Relaxed structures from a DFT study of C on Si's site at the double Shockley stacking fault (6,2) on (0001) in SiC (P63mc); 4H polytype

They can include metastable forms, forms that only their symmetry keeps from distorting, and reference structures, such as a clean host or a free molecule. Many lattices were held, and may come from another functional. Learned potentials proposed many of the starting structures, and made any amorphous part.

A periodic cell with the fault and a point defect at one site (145 C and 143 Si atoms), relaxed in r2SCAN:
288
Lattice="9.2277 -5.3276 0 0 10.6552 0 -1.538 0.8879 30.1994" pbc="T T T"
Si 4.615 -2.665 0.001
Si 7.691 -2.665 0
Si 0.002 -0.001 0.001
Si 3.077 -0.001 0
Si 6.153 -0.001 0.001
Si 1.539 2.662 0.001
Si 4.615 2.662 0.001
Si 7.692 2.663 0
Si 0.001 5.326 0
Si 3.077 5.326 0
Si 6.153 5.326 0
Si 1.54 7.99 0.001
C 4.615 -2.666 1.889
C 7.691 -2.666 1.888
C 0.002 -0.002 1.889
C 3.077 -0.002 1.889
C 6.153 -0.002 1.889
C 1.54 2.662 1.889
C 4.615 2.662 1.889
C 7.692 2.662 1.888
C 0.002 5.326 1.888
C 3.077 5.326 1.888
C 6.153 5.326 1.888
C 1.54 7.99 1.889
Si 7.691 -4.441 2.522
Si 3.077 -1.778 2.522
Si 6.153 -1.778 2.522
Si 1.539 0.886 2.522
Si 4.615 0.886 2.522
Si 7.691 0.886 2.522
Si 3.077 3.55 2.522
Si 6.153 3.55 2.522
Si 0.001 3.55 2.522
Si 1.539 6.214 2.522
Si 4.615 6.214 2.522
Si 0.002 8.878 2.522
C 7.691 -4.441 4.416
C 3.077 -1.777 4.416
C 6.153 -1.777 4.416
C 1.539 0.887 4.416
C 4.615 0.887 4.416
C 7.691 0.887 4.416
C 0.001 3.55 4.416
C 3.077 3.55 4.416
C 6.153 3.55 4.416
C 1.539 6.214 4.416
C 4.615 6.214 4.416
C 0.001 8.878 4.416
Si 4.615 -2.665 5.042
Si 7.69 -2.665 5.042
Si 0.001 -0.001 5.042
Si 3.076 -0.001 5.043
Si 6.152 -0.001 5.042
Si 1.539 2.663 5.042
Si 4.614 2.663 5.042
Si 7.69 2.663 5.042
Si 0.001 5.326 5.042
Si 3.077 5.326 5.042
Si 6.152 5.326 5.042
Si 1.539 7.99 5.042
C 4.613 -2.664 6.93
C 7.689 -2.664 6.93
C 0 0 6.93
C 3.075 0 6.931
C 6.151 0 6.93
C 1.538 2.663 6.93
C 4.613 2.663 6.93
C 7.689 2.663 6.93
C 0 5.327 6.93
C 3.076 5.327 6.93
C 6.151 5.327 6.93
C 1.538 7.991 6.93
Si 6.151 -3.552 7.563
Si 1.538 -0.889 7.564
Si 4.613 -0.888 7.563
Si 7.689 -0.888 7.563
Si -0.001 1.776 7.564
Si 3.076 1.776 7.564
Si 6.151 1.776 7.563
Si 1.538 4.439 7.563
Si 4.614 4.439 7.563
Si 7.689 4.439 7.563
Si 0 7.103 7.563
Si 3.075 7.103 7.563
C 6.151 -3.551 9.458
C 1.537 -0.888 9.458
C 4.613 -0.888 9.457
C 7.689 -0.888 9.458
C -0.001 1.776 9.458
C 3.075 1.776 9.458
C 6.151 1.776 9.458
C 1.537 4.44 9.457
C 4.613 4.44 9.458
C 7.689 4.44 9.457
C -0.001 7.104 9.458
C 3.075 7.104 9.458
Si 4.613 -2.664 10.084
Si 7.688 -2.663 10.085
Si -0.001 0 10.084
Si 3.075 0 10.084
Si 6.151 0 10.084
Si 1.537 2.664 10.084
Si 4.614 2.664 10.085
Si 7.689 2.664 10.084
Si -0.001 5.328 10.084
Si 3.075 5.328 10.084
Si 6.151 5.328 10.084
Si 1.537 7.991 10.085
C 4.613 -2.663 11.972
C 7.688 -2.663 11.975
C -0.001 0 11.973
C 3.076 0 11.973
C 6.151 0.001 11.972
C 1.538 2.664 11.973
C 4.615 2.665 11.975
C 7.69 2.664 11.972
C 0 5.327 11.972
C 3.076 5.327 11.972
C 6.152 5.328 11.972
C 1.538 7.99 11.975
Si 7.689 -4.439 12.602
Si 3.076 -1.776 12.602
Si 6.148 -1.774 12.604
Si 1.538 0.888 12.6
Si 4.614 0.888 12.601
Si 7.69 0.888 12.6
Si -0.001 3.552 12.602
Si 3.076 3.552 12.602
Si 6.155 3.554 12.604
Si 1.538 6.212 12.604
Si 4.614 6.216 12.6
Si 0 8.879 12.602
C 7.689 -4.438 14.49
C 6.145 -1.771 14.496
C 1.538 0.888 14.488
C 4.614 0.89 14.49
C 7.69 0.888 14.487
C -0.002 3.552 14.49
C 3.078 3.552 14.491
C 6.159 3.556 14.496
C 1.538 6.208 14.496
C 4.614 6.216 14.487
C 0.001 8.879 14.491
C 3.075 8.878 14.49
Si 6.149 -3.549 15.117
Si 1.538 -0.888 15.115
Si 4.604 -0.882 15.128
Si 7.687 -0.886 15.117
Si 0 1.776 15.115
Si 3.076 1.776 15.115
Si 6.154 1.778 15.116
Si 1.538 4.428 15.128
Si 4.617 4.441 15.117
Si 7.7 4.446 15.128
Si 0 7.101 15.117
Si 3.075 7.101 15.116
C 6.148 -3.547 17.003
C 4.593 -0.875 17.028
C 7.684 -0.886 17.003
C -0.001 1.777 16.999
C 3.078 1.777 16.999
C 6.157 1.781 17.003
C 1.539 4.416 17.029
C 4.621 4.442 17.003
C 7.712 4.452 17.028
C 0.003 7.097 17.003
C 3.075 7.097 17.003
C 1.538 9.766 16.999
Si 4.606 -2.659 17.631
Si 7.688 -2.662 17.627
Si 6.144 0.006 17.631
Si 4.617 2.666 17.626
Si 7.699 2.669 17.631
Si 0 5.318 17.631
Si 3.077 5.318 17.631
Si 6.161 5.333 17.631
Si 1.539 7.989 17.626
Si 0.036 0.021 17.659
Si 3.041 0.021 17.659
Si 1.538 2.623 17.659
C 7.682 -2.659 19.511
C 4.592 -2.642 19.513
C 6.122 0.009 19.514
C 4.622 2.669 19.511
C 7.713 2.685 19.513
C 0.008 5.298 19.514
C 3.069 5.298 19.514
C 6.182 5.337 19.514
C 1.538 7.983 19.511
C 0.166 0.096 19.578
C 2.911 0.096 19.578
C 1.538 2.474 19.578
Si 7.738 -4.425 20.143
Si 6.143 -1.77 20.136
Si 3.04 -1.741 20.143
C 1.538 0.888 20.137
Si 4.566 0.903 20.143
Si 7.69 0.889 20.138
Si 0.012 3.504 20.143
Si 3.065 3.504 20.143
Si 6.161 3.557 20.136
Si 1.538 6.206 20.136
Si 4.614 6.216 20.138
Si 0.037 8.914 20.143
C 1.538 0.889 21.817
C 7.688 -4.438 22.019
C 6.15 -1.774 22.018
C 4.615 0.89 22.019
C 7.69 0.888 22.02
C -0.002 3.553 22.019
C 3.077 3.553 22.019
C 6.153 3.553 22.018
C 1.538 6.215 22.018
C 4.614 6.216 22.02
C 0 8.878 22.019
C 3.076 8.878 22.019
Si 6.153 -3.55 22.648
Si 1.538 -0.869 22.6
Si 4.613 -0.887 22.646
Si 7.689 -0.889 22.648
Si 0.016 1.767 22.599
Si 3.06 1.768 22.6
Si 6.151 1.778 22.648
Si 1.538 4.439 22.646
Si 4.615 4.439 22.648
Si 7.691 4.441 22.646
Si 0.002 7.104 22.648
Si 3.075 7.104 22.648
C 6.154 -3.552 24.539
C 1.539 -0.872 24.508
C 4.616 -0.889 24.536
C 7.691 -0.889 24.539
C 0.014 1.768 24.508
C 3.063 1.768 24.509
C 6.151 1.776 24.539
C 1.538 4.442 24.536
C 4.613 4.439 24.539
C 7.689 4.439 24.536
C 0.001 7.105 24.538
C 3.076 7.105 24.539
Si 7.696 -4.44 25.152
Si 3.074 -1.771 25.151
Si 6.153 -1.776 25.163
Si 1.539 0.888 25.156
Si 4.609 0.888 25.151
Si 7.69 0.888 25.163
Si 0.004 3.547 25.151
Si 3.073 3.547 25.152
Si 6.152 3.551 25.163
Si 1.538 6.216 25.163
Si 4.614 6.216 25.163
Si 0.003 8.885 25.151
C 7.694 -4.439 27.042
C 3.074 -1.775 27.042
C 6.152 -1.776 27.049
C 1.539 0.887 27.044
C 4.612 0.889 27.042
C 7.691 0.887 27.049
C 0.001 3.547 27.042
C 3.077 3.547 27.042
C 6.154 3.551 27.049
C 1.539 6.214 27.049
C 4.615 6.215 27.049
C 0.004 8.881 27.042
Si 4.613 -2.664 27.679
Si 7.691 -2.665 27.679
Si 0.002 0 27.678
Si 3.076 0 27.678
Si 6.151 0.001 27.679
Si 1.539 2.662 27.678
Si 4.615 2.663 27.679
Si 7.693 2.664 27.679
Si 0.001 5.324 27.679
Si 3.077 5.324 27.679
Si 6.155 5.328 27.679
Si 1.539 7.991 27.679
C 4.614 -2.665 29.573
C 7.691 -2.665 29.574
C 0.002 -0.001 29.573
C 3.077 -0.001 29.573
C 6.152 0 29.573
C 1.539 2.662 29.573
C 4.615 2.662 29.574
C 7.693 2.663 29.573
C 0.001 5.325 29.573
C 3.077 5.325 29.573
C 6.154 5.327 29.573
C 1.539 7.99 29.574

A periodic cell with the fault and a point defect at one site (145 C and 143 Si atoms), relaxed in r2SCAN:
288
Lattice="9.2277 -5.3276 0 0 10.6552 0 -1.538 0.8879 30.1994" pbc="T T T"
Si 4.605 -2.659 0.017
Si 7.687 -2.662 0.012
Si 0.035 0.02 0.044
Si 3.041 0.02 0.044
Si 6.143 0.006 0.017
Si 1.538 2.624 0.044
Si 4.617 2.666 0.012
Si 7.699 2.669 0.017
Si 0 5.318 0.017
Si 3.076 5.318 0.017
Si 6.16 5.334 0.017
Si 1.538 7.988 0.012
C 7.68 -2.658 1.894
C 4.59 -2.642 1.899
C 6.121 0.01 1.899
C 4.624 2.67 1.894
C 7.715 2.686 1.899
C 0.008 5.296 1.899
C 3.07 5.296 1.899
C 6.184 5.337 1.899
C 1.539 7.98 1.894
C 0.167 0.096 1.96
C 2.91 0.096 1.96
C 1.539 2.472 1.96
Si 7.738 -4.42 2.534
Si 6.141 -1.77 2.528
Si 3.036 -1.744 2.534
C 1.539 0.888 2.518
Si 4.567 0.907 2.534
Si 7.69 0.888 2.529
Si 0.008 3.501 2.534
Si 3.069 3.501 2.534
Si 6.163 3.558 2.528
Si 1.539 6.203 2.528
Si 4.615 6.216 2.529
Si 0.041 8.912 2.534
C 1.539 0.888 4.215
C 7.689 -4.433 4.416
C 6.149 -1.774 4.417
C 4.616 0.894 4.416
C 7.691 0.888 4.415
C -0.005 3.55 4.416
C 3.082 3.55 4.417
C 6.155 3.554 4.417
C 1.539 6.213 4.417
C 4.615 6.216 4.416
C 0.005 8.875 4.416
C 3.072 8.876 4.416
Si 4.611 -2.663 5.037
Si 7.687 -2.662 5.042
Si 0.015 0.009 4.985
Si 3.061 0.009 4.985
Si 6.15 0.003 5.037
Si 1.538 2.647 4.985
Si 4.617 2.666 5.042
Si 7.693 2.665 5.037
Si 0 5.325 5.037
Si 3.078 5.325 5.037
Si 6.154 5.33 5.037
Si 1.538 7.989 5.042
C 4.611 -2.663 6.921
C 7.688 -2.662 6.924
C 0.014 0.009 6.889
C 3.062 0.009 6.889
C 6.15 0.003 6.921
C 1.538 2.648 6.889
C 4.616 2.666 6.924
C 7.692 2.665 6.921
C -0.001 5.326 6.921
C 3.077 5.326 6.921
C 6.153 5.331 6.921
C 1.538 7.99 6.924
Si 1.538 -0.884 7.541
Si 4.606 -0.882 7.538
Si 0.002 1.775 7.541
Si 3.073 1.775 7.541
Si 1.538 4.431 7.538
Si 7.698 4.445 7.538
Si 6.151 -3.549 7.554
Si 7.687 -0.887 7.554
Si 6.153 1.778 7.554
Si 4.616 4.441 7.554
Si 0.001 7.102 7.554
Si 3.075 7.102 7.554
C 6.151 -3.55 9.446
C 1.538 -0.886 9.438
C 4.609 -0.884 9.436
C 7.688 -0.887 9.446
C 0.001 1.776 9.438
C 3.075 1.776 9.438
C 6.153 1.778 9.446
C 1.538 4.435 9.436
C 4.616 4.441 9.446
C 7.695 4.443 9.436
C 0.001 7.103 9.446
C 3.075 7.103 9.446
Si 4.612 -2.661 10.068
Si 7.691 -2.663 10.069
Si 0.002 0.002 10.067
Si 3.074 0.002 10.067
Si 6.15 0.001 10.068
Si 1.538 2.662 10.067
Si 4.613 2.664 10.069
Si 7.692 2.666 10.068
Si 0.001 5.326 10.068
Si 3.075 5.326 10.068
Si 6.154 5.329 10.068
Si 1.538 7.993 10.069
C 4.614 -2.662 11.957
C 7.691 -2.664 11.958
C 0.001 0.001 11.957
C 3.076 0.001 11.957
C 6.151 0 11.957
C 1.538 2.664 11.957
C 4.613 2.664 11.958
C 7.69 2.666 11.957
C 0.001 5.328 11.957
C 3.075 5.328 11.957
C 6.153 5.328 11.957
C 1.538 7.993 11.958
Si 7.691 -4.439 12.586
Si 3.076 -1.775 12.586
Si 6.152 -1.775 12.586
Si 1.538 0.889 12.586
Si 4.614 0.888 12.586
Si 7.69 0.889 12.584
Si 0.001 3.552 12.586
Si 3.076 3.552 12.586
Si 6.152 3.552 12.586
Si 1.538 6.217 12.586
Si 4.614 6.216 12.584
Si 0.001 8.881 12.586
C 7.691 -4.439 14.475
C 3.077 -1.775 14.475
C 6.153 -1.775 14.475
C 1.539 0.888 14.475
C 4.614 0.888 14.475
C 7.69 0.888 14.474
C 0.001 3.552 14.475
C 3.076 3.552 14.476
C 6.152 3.552 14.475
C 1.539 6.216 14.475
C 4.614 6.216 14.474
C 0.001 8.88 14.475
Si 6.153 -3.551 15.103
Si 1.539 -0.887 15.104
Si 4.615 -0.888 15.103
Si 7.691 -0.887 15.103
Si 0.001 1.776 15.103
Si 3.076 1.776 15.103
Si 6.152 1.776 15.103
Si 1.539 4.44 15.103
Si 4.614 4.44 15.103
Si 7.69 4.44 15.103
Si 0.001 7.104 15.103
Si 3.077 7.104 15.103
C 6.152 -3.552 16.992
C 1.539 -0.888 16.993
C 4.615 -0.888 16.993
C 7.691 -0.888 16.993
C 0.001 1.776 16.993
C 3.077 1.776 16.993
C 6.153 1.776 16.993
C 1.539 4.44 16.993
C 4.614 4.44 16.993
C 7.69 4.44 16.993
C 0.001 7.104 16.992
C 3.077 7.104 16.993
Si 4.615 -2.664 17.621
Si 7.69 -2.664 17.62
Si 0.001 0 17.62
Si 3.077 0 17.621
Si 6.153 0 17.621
Si 1.539 2.664 17.621
Si 4.614 2.664 17.62
Si 7.69 2.664 17.621
Si 0.001 5.328 17.621
Si 3.076 5.328 17.621
Si 6.152 5.328 17.621
Si 1.539 7.992 17.62
C 4.614 -2.664 19.51
C 7.69 -2.663 19.509
C 0 0 19.51
C 3.076 0 19.51
C 6.152 0 19.51
C 1.538 2.664 19.51
C 4.614 2.664 19.51
C 7.69 2.664 19.51
C 0 5.328 19.51
C 3.076 5.328 19.51
C 6.151 5.328 19.51
C 1.538 7.992 19.51
Si 7.689 -4.439 20.137
Si 3.076 -1.776 20.138
Si 6.152 -1.775 20.137
Si 1.538 0.888 20.137
Si 4.614 0.888 20.138
Si 7.689 0.889 20.138
Si 0 3.552 20.137
Si 3.076 3.552 20.137
Si 6.152 3.552 20.138
Si 1.538 6.216 20.138
Si 4.613 6.216 20.138
Si 0 8.88 20.137
C 7.689 -4.439 22.025
C 3.075 -1.776 22.026
C 6.151 -1.775 22.026
C 1.537 0.888 22.025
C 4.614 0.889 22.026
C 7.689 0.889 22.027
C -0.001 3.553 22.025
C 3.076 3.552 22.026
C 6.151 3.552 22.026
C 1.538 6.216 22.027
C 4.613 6.216 22.026
C -0.001 8.88 22.025
Si 6.151 -3.551 22.658
Si 1.537 -0.888 22.658
Si 4.613 -0.887 22.659
Si 7.689 -0.887 22.658
Si -0.001 1.776 22.657
Si 3.075 1.776 22.658
Si 6.151 1.776 22.661
Si 1.537 4.44 22.658
Si 4.614 4.44 22.659
Si 7.689 4.44 22.658
Si -0.001 7.104 22.659
Si 3.075 7.104 22.661
C 6.151 -3.551 24.552
C 1.537 -0.888 24.552
C 4.613 -0.887 24.554
C 7.689 -0.888 24.552
C -0.001 1.776 24.55
C 3.075 1.777 24.552
C 6.151 1.776 24.557
C 1.537 4.44 24.552
C 4.614 4.441 24.553
C 7.689 4.44 24.552
C -0.001 7.103 24.553
C 3.075 7.104 24.557
Si 7.69 -4.439 25.176
Si 3.075 -1.773 25.181
Si 6.151 -1.775 25.178
Si 1.537 0.888 25.176
Si 4.611 0.888 25.181
Si 7.69 0.887 25.181
Si 0 3.552 25.176
Si 3.076 3.552 25.178
Si 6.152 3.554 25.181
Si 1.536 6.214 25.181
Si 4.615 6.216 25.181
Si 0 8.879 25.178
C 7.692 -4.438 27.063
C 3.073 -1.772 27.071
C 6.151 -1.775 27.065
C 1.535 0.89 27.063
C 4.609 0.889 27.071
C 7.691 0.885 27.071
C 0 3.549 27.063
C 3.076 3.553 27.065
C 6.154 3.556 27.071
C 1.536 6.212 27.071
C 4.618 6.216 27.071
C 0 8.879 27.065
Si 4.612 -2.661 27.699
Si 7.69 -2.664 27.696
Si 0 0.001 27.696
Si 3.065 0.006 27.709
Si 6.149 0.001 27.699
Si 1.537 2.664 27.696
Si 4.615 2.667 27.699
Si 7.691 2.662 27.699
Si 0 5.316 27.709
Si 3.078 5.328 27.699
Si 6.162 5.334 27.709
Si 1.536 7.989 27.699
C 4.609 -2.658 29.591
C 7.688 -2.662 29.585
C 3.055 0.013 29.615
C 6.145 0.002 29.591
C 1.54 2.665 29.585
C 4.619 2.67 29.591
C 7.692 2.657 29.591
C 0 5.303 29.614
C 3.083 5.33 29.591
C 6.173 5.34 29.614
C 1.536 7.985 29.591
C 0 10.653 29.585

A periodic cell with the fault and a point defect at one site (145 C and 143 Si atoms), relaxed in r2SCAN:
288
Lattice="9.2277 -5.3276 0 0 10.6552 0 -1.538 0.8879 30.1994" pbc="T T T"
Si 4.606 -2.658 0.01
Si 7.702 -2.713 0.015
C 0.001 0 0.013
Si 3.029 0.015 0.015
Si 6.153 0 0.007
Si 1.528 2.615 0.015
Si 4.624 2.67 0.01
Si 7.728 2.699 0.015
Si 0.001 5.317 0.01
Si 3.077 5.328 0.007
Si 6.201 5.343 0.015
Si 1.502 8.026 0.015
C 0.001 0.001 1.69
C 4.613 -2.663 1.892
C 7.69 -2.663 1.892
C 3.078 0.001 1.892
C 6.153 0 1.89
C 1.54 2.664 1.892
C 4.617 2.665 1.892
C 7.691 2.663 1.892
C 0.001 5.326 1.892
C 3.077 5.328 1.89
C 6.152 5.328 1.892
C 1.539 7.991 1.892
Si 7.706 -4.448 2.473
Si 3.076 -1.775 2.519
Si 6.152 -1.777 2.52
Si 1.523 0.879 2.472
Si 4.614 0.889 2.52
Si 7.692 0.888 2.519
Si 0.001 3.55 2.519
Si 3.078 3.551 2.519
Si 6.154 3.553 2.519
Si 1.538 6.216 2.52
Si 4.616 6.217 2.519
Si 0.001 8.898 2.472
C 7.704 -4.447 4.381
C 3.078 -1.776 4.408
C 6.153 -1.776 4.41
C 1.524 0.881 4.381
C 4.613 0.888 4.41
C 7.691 0.89 4.41
C 0 3.554 4.408
C 3.075 3.551 4.41
C 6.151 3.551 4.408
C 1.538 6.217 4.41
C 4.616 6.216 4.41
C 0 8.896 4.381
Si 4.615 -2.664 5.035
Si 7.693 -2.668 5.024
Si 0 0.001 5.028
Si 3.07 0 5.023
Si 6.152 0.001 5.035
Si 1.535 2.659 5.023
Si 4.614 2.664 5.035
Si 7.693 2.67 5.023
Si 0 5.329 5.035
Si 3.076 5.328 5.035
Si 6.158 5.328 5.024
Si 1.535 7.997 5.023
C 4.613 -2.663 6.92
C 7.69 -2.667 6.914
C 0 0.001 6.915
C 3.072 0.003 6.913
C 6.152 0.001 6.92
C 1.538 2.661 6.913
C 4.614 2.665 6.92
C 7.693 2.666 6.913
C 0 5.327 6.92
C 3.076 5.328 6.92
C 6.155 5.33 6.914
C 1.534 7.994 6.913
Si 1.537 -0.887 7.549
Si 4.612 -0.886 7.55
Si 7.689 -0.89 7.55
Si 0 1.775 7.55
Si 6.154 1.778 7.55
Si 1.538 4.438 7.55
Si 4.616 4.442 7.55
Si 7.691 4.441 7.55
Si 3.074 7.105 7.55
Si 6.152 -3.551 7.55
Si 3.076 1.776 7.55
Si 0 7.104 7.55
C 6.151 -3.551 9.445
C 1.537 -0.887 9.444
C 4.612 -0.887 9.444
C 7.689 -0.889 9.444
C 0 1.776 9.444
C 3.076 1.776 9.444
C 6.153 1.777 9.444
C 1.538 4.439 9.444
C 4.615 4.441 9.444
C 7.69 4.44 9.444
C 0 7.104 9.444
C 3.074 7.105 9.444
Si 4.613 -2.663 10.07
Si 7.69 -2.664 10.071
Si 0 0 10.071
Si 3.075 0.001 10.071
Si 6.152 0 10.07
Si 1.538 2.664 10.071
Si 4.614 2.665 10.07
Si 7.69 2.665 10.071
Si 0 5.327 10.07
Si 3.076 5.328 10.07
Si 6.152 5.328 10.071
Si 1.537 7.992 10.071
C 4.613 -2.663 11.959
C 7.69 -2.664 11.96
C 0 0.001 11.96
C 3.075 0.001 11.96
C 6.152 0 11.959
C 1.538 2.664 11.96
C 4.614 2.664 11.959
C 7.69 2.665 11.96
C 0 5.328 11.959
C 3.076 5.328 11.959
C 6.152 5.328 11.96
C 1.538 7.992 11.96
Si 7.69 -4.439 12.589
Si 3.076 -1.775 12.589
Si 6.152 -1.775 12.588
Si 1.538 0.888 12.589
Si 4.614 0.888 12.588
Si 7.69 0.888 12.588
Si 0 3.552 12.588
Si 3.076 3.552 12.588
Si 6.152 3.552 12.589
Si 1.538 6.216 12.588
Si 4.614 6.216 12.588
Si 0 8.88 12.589
C 7.69 -4.439 14.478
C 3.076 -1.776 14.478
C 6.152 -1.775 14.478
C 1.538 0.888 14.478
C 4.614 0.888 14.478
C 7.69 0.888 14.478
C 0 3.552 14.478
C 3.076 3.552 14.478
C 6.152 3.552 14.478
C 1.538 6.216 14.478
C 4.614 6.216 14.478
C 0 8.88 14.478
Si 6.152 -3.551 15.106
Si 1.538 -0.888 15.106
Si 4.614 -0.888 15.106
Si 7.69 -0.887 15.106
Si 0 1.776 15.106
Si 3.076 1.776 15.106
Si 6.152 1.776 15.106
Si 1.538 4.44 15.106
Si 4.614 4.44 15.106
Si 7.69 4.44 15.106
Si 0 7.104 15.106
Si 3.076 7.104 15.106
C 6.152 -3.552 16.995
C 1.539 -0.888 16.996
C 4.615 -0.888 16.995
C 7.69 -0.888 16.995
C 0.001 1.776 16.995
C 3.077 1.776 16.995
C 6.152 1.776 16.996
C 1.538 4.44 16.995
C 4.614 4.44 16.995
C 7.69 4.44 16.995
C 0.001 7.104 16.995
C 3.077 7.103 16.996
Si 4.614 -2.664 17.624
Si 7.69 -2.664 17.623
Si 0.001 0 17.623
Si 3.077 0 17.624
Si 6.152 0 17.624
Si 1.539 2.664 17.623
Si 4.614 2.664 17.624
Si 7.69 2.664 17.624
Si 0.001 5.328 17.624
Si 3.076 5.327 17.624
Si 6.152 5.328 17.623
Si 1.539 7.991 17.624
C 4.615 -2.664 19.513
C 7.69 -2.663 19.512
C 0.001 0 19.512
C 3.077 0 19.513
C 6.153 0.001 19.513
C 1.539 2.664 19.513
C 4.614 2.664 19.513
C 7.69 2.664 19.513
C 0.001 5.329 19.513
C 3.076 5.328 19.513
C 6.152 5.328 19.512
C 1.539 7.992 19.513
Si 7.69 -4.439 20.139
Si 3.077 -1.776 20.142
Si 6.152 -1.775 20.14
Si 1.539 0.888 20.14
Si 4.614 0.888 20.142
Si 7.69 0.889 20.142
Si 0 3.553 20.14
Si 3.076 3.552 20.142
Si 6.152 3.552 20.14
Si 1.538 6.216 20.142
Si 4.614 6.216 20.14
Si 0.001 8.88 20.14
C 7.69 -4.439 22.027
C 3.077 -1.775 22.031
C 6.152 -1.775 22.028
C 1.538 0.888 22.028
C 4.614 0.889 22.031
C 7.69 0.889 22.031
C 0 3.553 22.028
C 3.075 3.552 22.031
C 6.151 3.553 22.028
C 1.538 6.216 22.031
C 4.614 6.216 22.028
C 0.001 8.88 22.028
Si 6.151 -3.551 22.658
Si 1.538 -0.887 22.662
Si 4.616 -0.888 22.664
Si 7.69 -0.887 22.662
Si 0.001 1.777 22.658
Si 3.075 1.776 22.664
Si 6.151 1.778 22.663
Si 1.536 4.44 22.664
Si 4.614 4.441 22.662
Si 7.69 4.44 22.658
Si 0 7.106 22.664
Si 3.077 7.103 22.664
C 6.152 -3.551 24.55
C 1.538 -0.887 24.556
C 4.617 -0.888 24.559
C 7.69 -0.887 24.556
C 0 1.777 24.55
C 3.073 1.774 24.559
C 6.151 1.78 24.559
C 1.535 4.439 24.559
C 4.614 4.441 24.556
C 7.69 4.441 24.55
C 0.001 7.108 24.559
C 3.079 7.102 24.559
Si 7.69 -4.439 25.166
Si 3.077 -1.776 25.18
Si 6.157 -1.779 25.186
Si 1.532 0.887 25.186
Si 4.614 0.889 25.183
Si 7.69 0.89 25.18
Si -0.005 3.548 25.186
Si 3.075 3.552 25.18
Si 6.153 3.559 25.186
Si 1.538 6.216 25.183
Si 4.62 6.214 25.186
Si -0.001 8.886 25.186
C 7.69 -4.439 27.039
C 3.076 -1.775 27.065
C 6.161 -1.785 27.079
C 1.525 0.886 27.079
C 4.614 0.889 27.071
C 7.69 0.888 27.065
C -0.008 3.542 27.079
C 3.077 3.553 27.065
C 6.157 3.565 27.079
C 1.539 6.216 27.071
C 4.628 6.214 27.079
C -0.004 8.893 27.079
Si 4.613 -2.663 27.7
Si 7.69 -2.704 27.724
Si -0.035 0.021 27.724
Si 3.068 0.002 27.697
Si 6.155 -0.007 27.696
Si 1.54 2.665 27.7
Si 4.62 2.671 27.697
Si 7.69 2.663 27.7
Si -0.002 5.32 27.697
Si 3.085 5.33 27.697
Si 6.188 5.349 27.724
Si 1.533 7.999 27.696
C 4.605 -2.658 29.588
C 3.045 0.008 29.586
C 6.162 -0.031 29.586
C 1.549 2.67 29.588
C 4.638 2.688 29.586
C 7.691 2.653 29.588
C -0.008 5.296 29.586
C 3.109 5.336 29.586
C 1.516 8.016 29.586
C 7.691 -2.86 29.651
C -0.169 0.098 29.65
C 6.323 5.426 29.651
